Relaxed structures from a DFT study of an adatom of Ta on free-standing monolayer 2H-WSe2

They can include metastable forms and reference structures, such as a clean host or a free molecule. Learned potentials proposed many of the starting structures, and made any amorphous part.

A slab (Se72TaW36, charge +1), relaxed in rev-vdW-DF2:
109
Lattice="19.8263 0 0 -9.9132 17.1701 0 0 0 19" pbc="T T F"
Se 8.37 16.153 7.418
Se 3.318 1.904 7.545
Se 16.528 2.061 7.525
Se 5.003 4.748 7.52
Se 1.684 4.757 7.484
Se -3.332 7.634 7.524
Se 3.333 7.615 7.47
Se 6.65 7.602 7.52
Se -0.008 7.654 7.451
Se -4.988 10.502 7.536
Se -1.684 10.511 7.492
Se 1.629 10.488 7.451
Se 4.983 10.471 7.484
Se 8.271 10.483 7.545
Se -3.328 13.377 7.536
Se -0.017 13.377 7.523
Se 4.828 16.135 7.526
Se 6.654 1.905 7.574
Se 9.997 1.908 7.645
Se -0.034 1.952 7.568
Se 8.315 4.738 7.585
Se 11.607 4.697 7.645
Se 14.868 4.736 7.642
Se -1.65 4.791 7.565
Se 9.938 7.594 7.574
Se 13.209 7.609 7.582
Se 11.55 10.489 7.561
Se 3.288 13.342 7.565
Se -6.638 13.371 7.553
Se 6.554 13.362 7.568
Se 9.886 13.354 7.562
Se -8.274 16.241 7.562
Se -4.961 16.231 7.561
Se -1.637 16.235 7.582
Se 1.68 16.234 7.641
Se 13.328 1.844 7.824
W 16.504 0.011 8.882
W 1.657 8.582 9.131
W 3.295 0.012 9.241
W 19.787 0.045 9.218
W 1.666 2.885 9.212
W 4.974 2.863 9.225
W 3.329 5.72 9.169
W 6.631 5.711 9.222
W 0.061 5.78 9.152
W -4.957 8.603 9.229
W -1.65 8.599 9.167
W 4.972 8.566 9.169
W 8.269 8.569 9.226
W -0.011 11.438 9.167
W 3.285 11.366 9.152
W 6.595 11.424 9.212
W 9.898 11.449 9.241
W -3.322 11.457 9.2
W 13.199 11.459 9.232
W -4.976 14.318 9.232
W -1.668 14.3 9.228
W 8.202 14.32 9.218
W 11.535 14.326 9.236
W 6.604 0.001 9.254
W 8.291 2.847 9.286
W -1.662 2.921 9.304
W 9.941 5.705 9.286
W 13.222 5.726 9.301
W -3.292 5.772 9.253
W 11.563 8.589 9.254
W 1.616 14.274 9.253
W 4.9 14.288 9.304
W 0 17.165 9.301
W 11.606 2.838 9.378
W 15.037 2.913 9.445
W 3.342 17 9.445
Se 3.304 7.632 10.833
Se 0.029 7.674 10.837
Se 1.63 10.447 10.837
Se 8.079 16.322 10.826
Se 0.034 1.939 10.916
Se 3.308 1.928 10.906
Se 6.599 1.907 10.936
Se 1.681 4.807 10.864
Se 4.957 4.781 10.888
Se 8.257 4.772 10.945
Se -1.533 4.936 10.875
Se 6.599 7.626 10.889
Se 9.909 7.64 10.936
Se -3.275 7.694 10.902
Se 13.226 7.675 10.941
Se 4.938 10.449 10.864
Se -4.96 10.515 10.902
Se -1.654 10.494 10.856
Se 8.245 10.479 10.906
Se 11.554 10.511 10.925
Se 3.22 13.168 10.875
Se -3.325 13.346 10.902
Se -0.04 13.298 10.902
Se 6.599 13.31 10.916
Se -6.634 13.369 10.914
Se 9.867 13.381 10.907
Se -8.307 16.243 10.907
Se -4.978 16.217 10.924
Se -1.686 16.187 10.94
Se 9.909 1.887 11.009
Se 11.582 4.783 11.009
Se 14.896 4.893 11.009
Se 1.558 16.132 11.009
Ta 15.615 0.523 11.106
Se 13.302 1.859 11.137
Se 16.795 2.589 11.581
Se 4.503 15.639 11.582

A slab (Se72TaW36, net moment 1 μB), relaxed in rev-vdW-DF2:
109
Lattice="19.8263 0 0 -9.9132 17.1701 0 0 0 19" pbc="T T F"
Se 8.411 16.123 7.4
Se 1.684 4.76 7.517
Se 3.334 7.617 7.505
Se -0.008 7.656 7.486
Se -1.685 10.51 7.522
Se 1.629 10.492 7.486
Se 4.982 10.476 7.52
Se 3.323 1.906 7.57
Se 6.659 1.905 7.606
Se -0.036 1.959 7.596
Se 16.527 2.074 7.576
Se 8.32 4.736 7.623
Se -1.652 4.795 7.606
Se 5.005 4.75 7.554
Se -3.332 7.635 7.559
Se 6.651 7.602 7.554
Se 9.94 7.59 7.609
Se 13.209 7.608 7.618
Se -4.986 10.499 7.565
Se 8.271 10.481 7.574
Se 11.554 10.484 7.587
Se 9.894 13.341 7.584
Se -6.632 13.367 7.574
Se -3.327 13.375 7.563
Se -0.019 13.375 7.56
Se 3.282 13.351 7.606
Se 6.547 13.365 7.596
Se -8.259 16.24 7.58
Se -4.955 16.228 7.584
Se -1.639 16.234 7.617
Se 4.83 16.154 7.603
Se 10.006 1.905 7.693
Se 11.612 4.69 7.69
Se 14.865 4.744 7.682
Se 1.664 16.23 7.672
Se 13.356 1.827 7.906
W 6.679 17.168 8.888
W 19.788 0.032 9.224
W 1.671 2.883 9.238
W 3.329 5.72 9.201
W 0.062 5.784 9.187
W -1.652 8.605 9.2
W 1.657 8.585 9.164
W 4.974 8.569 9.203
W -0.018 11.435 9.2
W 3.283 11.371 9.188
W 6.6 11.427 9.242
W -3.323 11.457 9.229
W 8.214 14.324 9.229
W 3.304 0.011 9.262
W 8.292 2.845 9.323
W -1.658 2.929 9.347
W 4.976 2.862 9.255
W 6.633 5.712 9.256
W 9.943 5.704 9.323
W 13.223 5.736 9.342
W -3.297 5.783 9.296
W -4.957 8.606 9.262
W 8.27 8.57 9.258
W 11.563 8.592 9.286
W 9.904 11.442 9.266
W 13.2 11.459 9.258
W -4.976 14.316 9.256
W -1.675 14.296 9.261
W 1.598 14.278 9.297
W 4.899 14.279 9.345
W 11.543 14.323 9.253
W -3.314 17.168 9.283
W -0.01 17.153 9.344
W 11.615 2.835 9.425
W 15.052 2.958 9.519
W 3.266 16.959 9.521
Se 0.038 1.927 10.938
Se 3.309 1.925 10.931
Se 1.681 4.802 10.893
Se 4.957 4.78 10.919
Se -1.53 4.943 10.914
Se 3.304 7.633 10.864
Se 6.6 7.628 10.92
Se -3.274 7.706 10.939
Se 0.029 7.677 10.869
Se 1.628 10.449 10.869
Se -4.961 10.52 10.932
Se -1.658 10.495 10.89
Se 4.941 10.456 10.894
Se 8.248 10.483 10.935
Se 3.216 13.17 10.915
Se -3.332 13.344 10.932
Se -0.054 13.288 10.937
Se 6.609 13.319 10.943
Se -6.635 13.37 10.937
Se 9.872 13.382 10.922
Se -8.306 16.243 10.919
Se 8.099 16.314 10.855
Se 6.597 1.904 10.967
Se 9.909 1.883 11.047
Se 8.258 4.771 10.98
Se 11.584 4.784 11.05
Se 9.91 7.642 10.968
Se 13.224 7.686 10.976
Se 11.557 10.514 10.954
Se -4.981 16.213 10.951
Se -1.703 16.182 10.975
Ta 15.65 0.52 11.071
Se 14.892 4.932 11.068
Se 1.499 16.107 11.083
Se 13.312 1.843 11.172
Se 16.774 2.618 11.6
Se 4.464 15.674 11.56

A slab (Se72TaW36, charge -1), relaxed in r2SCAN+rVV10:
109
Lattice="19.7951 0 0 -9.8975 17.143 0 0 0 19" pbc="T T F"
Se 8.426 16.017 7.393
Se 3.331 1.907 7.629
Se -0.028 1.965 7.641
Se 16.515 2.162 7.563
Se 1.686 4.769 7.591
Se 5.001 4.75 7.64
Se -3.323 7.638 7.638
Se 3.331 7.617 7.6
Se 6.638 7.596 7.649
Se -0.001 7.658 7.578
Se -4.976 10.483 7.646
Se -1.678 10.498 7.612
Se 1.633 10.488 7.588
Se 4.969 10.471 7.627
Se -6.61 13.333 7.64
Se -3.315 13.348 7.645
Se -8.217 16.199 7.61
Se -4.932 16.195 7.649
Se 6.658 1.902 7.688
Se 8.308 4.726 7.715
Se -1.634 4.821 7.677
Se 14.834 4.767 7.745
Se 9.921 7.578 7.7
Se 13.183 7.603 7.699
Se 8.251 10.464 7.665
Se 11.535 10.462 7.668
Se 6.517 13.348 7.688
Se 9.888 13.294 7.656
Se -0.018 13.351 7.665
Se 3.274 13.356 7.719
Se -1.633 16.203 7.711
Se 9.995 1.887 7.797
Se 11.591 4.674 7.779
Se 1.65 16.189 7.769
Se 4.869 16.207 7.819
Se 13.341 1.797 8.013
W 16.778 0.138 8.86
W 1.657 8.58 9.246
W 9.867 17.131 9.212
W 3.307 0.006 9.297
W 1.68 2.882 9.274
W 4.971 2.854 9.313
W 3.323 5.714 9.27
W 6.625 5.705 9.33
W 0.068 5.783 9.256
W -4.95 8.596 9.326
W -1.651 8.597 9.272
W 4.966 8.559 9.285
W 8.256 8.559 9.335
W -3.319 11.438 9.298
W -0.022 11.413 9.283
W 3.273 11.371 9.279
W 6.595 11.419 9.322
W 9.893 11.417 9.333
W 13.179 11.439 9.319
W -4.968 14.289 9.311
W -1.682 14.269 9.339
W 8.213 14.292 9.275
W 11.537 14.299 9.291
W -3.314 17.138 9.346
W 8.279 2.837 9.397
W -1.681 2.946 9.382
W 9.929 5.694 9.395
W 13.198 5.734 9.403
W -3.29 5.788 9.351
W 11.545 8.582 9.355
W 4.896 14.248 9.438
W 1.574 14.261 9.4
W -0.017 17.104 9.437
W 11.606 2.828 9.504
W 15.055 2.976 9.551
W 3.15 16.916 9.661
Ta 15.603 0.498 10.943
Se 0.03 1.903 10.921
Se 1.677 4.779 10.935
Se 3.299 7.618 10.926
Se 0.027 7.666 10.927
Se 1.625 10.436 10.938
Se -1.664 10.476 10.95
Se -8.296 16.223 10.926
Se 8.107 16.303 10.863
Se 3.296 1.913 10.957
Se 6.581 1.898 11.015
Se 4.948 4.765 10.966
Se 8.247 4.761 11.035
Se -1.537 4.928 10.958
Se 6.592 7.615 10.981
Se 9.898 7.63 11.024
Se -3.272 7.694 10.987
Se 13.204 7.674 11.025
Se 4.937 10.447 10.958
Se -4.958 10.503 10.98
Se 8.24 10.47 10.994
Se 11.543 10.499 11.006
Se 3.207 13.162 10.996
Se -3.341 13.32 10.984
Se -0.075 13.255 11.008
Se 6.617 13.316 11.003
Se -6.628 13.353 10.973
Se 9.87 13.368 10.954
Se -4.985 16.185 10.986
Se -1.728 16.153 11.035
Se 9.894 1.881 11.108
Se 11.571 4.777 11.104
Se 14.873 4.928 11.101
Se 13.318 1.858 11.211
Se 1.426 16.053 11.21
Se 16.713 2.587 11.601
Se 4.446 15.686 11.607

A slab (Se72TaW36, charge -1), relaxed in rev-vdW-DF2:
109
Lattice="19.8263 0 0 -9.9132 17.1701 0 0 0 19" pbc="T T F"
Se 8.438 16.051 7.377
Se 16.542 2.149 7.547
Se 3.335 1.908 7.607
Se -0.03 1.967 7.624
Se 1.688 4.775 7.566
Se 5.01 4.758 7.614
Se -3.329 7.644 7.615
Se 3.337 7.63 7.574
Se 6.65 7.61 7.623
Se -0.002 7.67 7.551
Se -4.984 10.497 7.623
Se -1.682 10.513 7.586
Se 1.635 10.506 7.56
Se 4.978 10.492 7.601
Se 8.263 10.486 7.642
Se 11.553 10.479 7.645
Se 9.903 13.319 7.636
Se -6.622 13.355 7.618
Se -3.321 13.369 7.621
Se -0.018 13.374 7.64
Se -8.233 16.229 7.594
Se -4.941 16.22 7.626
Se 6.668 1.904 7.662
Se 8.322 4.734 7.69
Se -1.638 4.82 7.655
Se 14.858 4.765 7.724
Se 9.936 7.592 7.675
Se 13.205 7.612 7.676
Se 3.28 13.383 7.698
Se 6.527 13.378 7.669
Se -1.635 16.228 7.687
Se 1.653 16.216 7.738
Se 10.012 1.889 7.771
Se 11.611 4.681 7.753
Se 4.871 16.234 7.783
Se 13.367 1.796 7.994
W 16.79 0.123 8.876
W 0.07 5.792 9.246
W 1.659 8.595 9.234
W 9.878 17.163 9.215
W 3.314 0.007 9.292
W 1.683 2.887 9.268
W 4.979 2.859 9.304
W 3.328 5.724 9.26
W 6.636 5.715 9.32
W -3.295 5.792 9.345
W -4.958 8.607 9.319
W -1.653 8.609 9.263
W 4.975 8.575 9.275
W 8.269 8.575 9.326
W 11.563 8.594 9.348
W -0.023 11.431 9.273
W 3.278 11.388 9.269
W 6.604 11.442 9.315
W 9.908 11.436 9.328
W -3.325 11.455 9.29
W 13.2 11.457 9.313
W -8.271 14.322 9.287
W -4.976 14.311 9.305
W -1.685 14.29 9.331
W 8.227 14.323 9.272
W -3.32 17.164 9.338
W 8.293 2.84 9.388
W -1.684 2.944 9.381
W 9.945 5.704 9.386
W 13.219 5.74 9.396
W 1.573 14.289 9.393
W 4.904 14.287 9.432
W -0.015 17.129 9.429
W 11.624 2.834 9.494
W 15.085 2.971 9.55
W 3.15 16.936 9.65
Se 0.035 1.909 10.938
Se 1.68 4.789 10.943
Se 3.303 7.632 10.93
Se 0.028 7.678 10.933
Se 1.627 10.453 10.944
Se -8.307 16.25 10.94
Se 8.126 16.325 10.892
Ta 15.627 0.501 10.97
Se 3.304 1.917 10.967
Se 6.592 1.901 11.023
Se 4.956 4.775 10.972
Se 8.26 4.769 11.041
Se -1.535 4.937 10.967
Se 6.601 7.629 10.988
Se 9.912 7.642 11.032
Se -3.276 7.704 10.995
Se 13.226 7.684 11.034
Se -4.965 10.518 10.989
Se -1.666 10.491 10.957
Se 4.944 10.466 10.965
Se 8.252 10.489 11.004
Se 11.561 10.515 11.015
Se 3.211 13.183 11.001
Se -3.346 13.34 10.993
Se -0.076 13.275 11.017
Se 6.626 13.343 11.013
Se -6.638 13.373 10.984
Se 9.886 13.39 10.967
Se -4.992 16.21 10.997
Se -1.731 16.178 11.042
Se 9.909 1.883 11.114
Se 11.589 4.785 11.112
Se 14.898 4.93 11.115
Se 13.333 1.857 11.216
Se 1.424 16.078 11.224
Se 16.754 2.597 11.623
Se 4.438 15.709 11.623
